Relaxed structures: Cmcm InVO4(011) on Pnma LaYO3(110)

1 cell of InVO4(011) on 1 of LaYO3(110), with [100] along [001]; the film is strained by +2.0% and −2.8% in the plane and +0.1% along its normal. The learned potential PET-MAD placed the film on the substrate, for up to three pairs of terminations. DFT then relaxed up to 6 Å on each side of the interface, with the rest of the substrate held and the rest of the film rigid, and the same atoms of each slab alone.

The interface (14 In, 16 La, 104 O, 14 V and 16 Y atoms), relaxed in r2SCAN+rVV10:
164
Lattice="5.8676 0 0 0 10.437 0 0 0 51.2" pbc="T T F"
La 0.001 0.406 6.645
O 0.98 8.805 6.967
O 3.73 0.076 7.051
O 5.114 2.582 7.33
Y 3.115 2.029 8.023
Y 0.057 7.206 8.06
O 1.216 0.8 8.572
La 2.731 9.196 8.803
O 2.197 3.803 8.911
O 4.95 5.612 9.223
O 1.75 7.033 9.284
La 0.004 3.44 9.376
O 5.052 8.65 9.392
O 4.035 1.315 9.809
Y 2.986 5.399 10.274
Y 5.862 0.146 10.439
O 1.8 9.455 10.995
O 0.74 2.078 11.347
La 0.102 7.219 11.401
O 4.045 3.841 11.568
O 1.202 5.166 11.704
La 3.013 1.761 11.89
O 3.699 6.891 11.912
O 4.741 10.002 12.229
Y 0 3.62 12.845
Y 2.934 8.839 12.845
O 1.126 7.676 13.462
O 2.17 0.339 13.785
La 2.841 5.522 13.835
O 4.741 2.061 14.016
O 1.808 3.412 14.145
La 5.774 10.388 14.326
O 5.104 5.134 14.376
O 4.06 8.234 14.698
Y 2.934 1.853 15.315
Y 0 7.071 15.315
O 1.808 5.908 15.932
La 0.093 3.754 16.305
O 0.764 9.008 16.254
O 4.06 0.294 16.486
O 1.126 1.644 16.615
O 3.697 3.366 16.846
La 3.027 8.621 16.796
O 4.741 6.466 17.168
Y 0 0.085 17.785
Y 2.934 5.303 17.785
O 1.126 4.141 18.402
O 2.17 7.24 18.724
La 2.841 1.986 18.774
O 4.741 8.963 18.956
O 1.808 10.313 19.084
O 5.104 1.599 19.316
La 5.774 6.853 19.266
O 4.06 4.698 19.638
Y 0 3.536 20.255
Y 2.934 8.754 20.255
O 1.77 2.337 20.888
O 0.743 5.454 21.233
La 0.102 0.163 21.251
O 4.104 7.237 21.433
O 1.132 8.518 21.526
O 3.678 10.304 21.737
La 3.036 5.16 21.771
O 4.715 2.985 22.09
Y 2.951 1.802 22.67
Y 0.023 6.954 22.813
O 1.27 0.564 23.379
La 2.938 8.871 23.621
O 2.153 3.648 23.845
O 4.567 5.406 23.848
O 2.006 6.712 23.778
O 5.159 8.704 23.955
La 5.676 3.349 24.193
O 4.266 1.224 24.477
Y 0.129 10.306 25.077
Y 2.817 5.289 25.22
O 2.253 9.748 25.913
O 0.716 2.065 26.224
O 3.986 3.632 26.287
La 2.969 1.534 26.398
O 0.465 5.149 26.429
O 3.808 6.969 26.535
O 0.653 7.83 26.594
O 4.801 10.134 26.911
V 5.492 6.589 27.018
In 2.494 8.445 27.544
In 5.607 3.348 27.581
V 5.227 10.313 28.508
O 5.429 6.566 28.682
O 5.167 1.521 28.776
O 0.966 9.687 28.855
O 2.42 1.805 29.094
O 0.981 4.136 29.133
O 3.956 4.128 29.132
O 3.783 9.515 29.135
O 2.373 7.1 29.232
V 2.481 3.392 29.691
In 2.317 0.021 30.338
In 5.354 5.244 30.31
V 2.381 7.116 30.894
O 2.441 3.452 31.345
O 0.886 6.364 31.5
O 3.904 6.393 31.47
O 2.336 8.666 31.478
O 0.923 0.935 31.703
O 3.786 0.886 31.722
O 5.323 9.03 31.772
O 5.325 3.791 31.866
V 5.301 0.164 32.294
In 2.366 2.025 32.908
In 5.301 7.243 32.907
V 5.3 3.883 33.52
O 5.3 0.236 33.959
O 0.943 3.154 34.106
O 3.79 3.152 34.106
O 5.301 5.444 34.052
O 0.859 8.103 34.317
O 3.878 8.1 34.318
O 2.365 5.807 34.37
O 2.366 0.581 34.463
V 2.367 7.369 34.902
In 2.367 4.011 35.515
In 5.3 9.23 35.516
V 2.366 0.651 36.128
O 2.366 7.441 36.567
O 2.367 2.212 36.66
O 0.856 10.357 36.714
O 3.877 10.358 36.715
O 0.944 4.867 36.926
O 3.792 4.87 36.925
O 5.299 2.575 36.978
O 5.299 7.785 37.071
V 5.301 4.136 37.51
In 5.301 0.778 38.123
In 2.366 5.997 38.124
V 5.3 7.856 38.736
O 5.3 4.215 39.169
O 0.942 7.131 39.348
O 3.79 7.131 39.348
O 5.301 9.43 39.253
O 0.865 1.649 39.476
O 3.869 1.648 39.476
O 2.365 4.513 39.645
O 2.366 9.759 39.685
V 2.366 0.929 40.083
In 5.299 2.71 40.681
In 2.365 7.992 40.835
V 2.365 4.587 41.296
O 2.366 1.116 41.722
O 0.87 3.835 41.869
O 3.858 3.835 41.869
O 2.366 6.147 41.853
O 5.297 1.381 42.29
O 0.987 8.823 42.332
O 3.748 8.822 42.33
O 5.298 6.456 42.715
V 5.3 8.161 42.995
In 5.298 4.562 43.258
In 2.365 10.188 43.346
V 5.297 1.394 43.968
O 0.839 0.581 44.464
O 3.887 0.578 44.466
O 5.295 3.074 44.553
O 5.297 8.4 44.553

The strained slab of Cmcm InVO4(011) alone (14 In, 56 O and 14 V atoms), relaxed in r2SCAN+rVV10:
84
Lattice="5.8676 0 0 0 10.437 0 0 0 32" pbc="T T F"
O 5.288 4.981 6.977
O 5.286 10.073 6.996
O 0.828 7.479 7.065
O 3.877 7.477 7.065
V 5.287 6.66 7.557
In 2.353 8.297 8.193
In 5.287 3.479 8.262
V 5.287 10.318 8.554
O 5.286 1.588 8.827
O 5.287 6.664 9.237
O 0.969 9.657 9.214
O 3.737 9.656 9.215
O 0.864 4.207 9.646
O 3.843 4.207 9.646
O 2.353 1.892 9.67
O 2.353 6.92 9.806
V 2.353 3.455 10.224
In 2.353 0.046 10.696
In 5.287 5.328 10.839
V 2.353 7.107 11.447
O 2.353 8.715 11.849
O 2.354 3.53 11.876
O 0.854 6.385 12.052
O 3.853 6.385 12.052
O 0.926 0.912 12.174
O 3.781 0.912 12.174
O 5.287 3.822 12.347
O 5.288 9.043 12.263
V 5.288 0.181 12.781
In 2.353 2.043 13.394
In 5.288 7.261 13.394
V 5.287 3.901 14.007
O 5.287 0.254 14.446
O 5.288 5.462 14.539
O 0.93 3.171 14.593
O 3.777 3.17 14.593
O 0.846 8.12 14.803
O 3.865 8.117 14.805
O 2.352 5.824 14.857
O 2.353 0.598 14.95
V 2.354 7.386 15.389
In 2.354 4.028 16.002
In 5.287 9.247 16.002
V 2.353 0.668 16.615
O 2.354 2.229 17.147
O 2.353 7.459 17.054
O 0.843 10.375 17.201
O 3.864 10.376 17.201
O 0.931 4.885 17.413
O 3.779 4.888 17.412
O 5.286 2.592 17.465
O 5.286 7.803 17.558
V 5.288 4.154 17.997
In 5.288 0.796 18.61
In 2.353 6.015 18.61
V 5.287 7.873 19.223
O 5.287 4.232 19.656
O 5.288 9.448 19.74
O 0.929 7.148 19.835
O 3.777 7.149 19.835
O 0.852 1.666 19.963
O 3.856 1.665 19.963
O 2.352 4.53 20.132
O 2.353 9.777 20.172
V 2.353 0.947 20.57
In 5.286 2.727 21.168
In 2.352 8.009 21.322
V 2.352 4.604 21.783
O 2.353 1.134 22.209
O 2.353 6.164 22.34
O 0.857 3.853 22.356
O 3.845 3.852 22.356
O 5.284 1.398 22.777
O 0.974 8.841 22.819
O 3.735 8.84 22.817
O 5.285 6.473 23.201
V 5.287 8.179 23.482
In 5.285 4.58 23.745
In 2.352 10.206 23.833
V 5.284 1.412 24.455
O 0.826 0.598 24.95
O 3.874 0.596 24.953
O 5.282 3.092 25.04
O 5.284 8.418 25.04
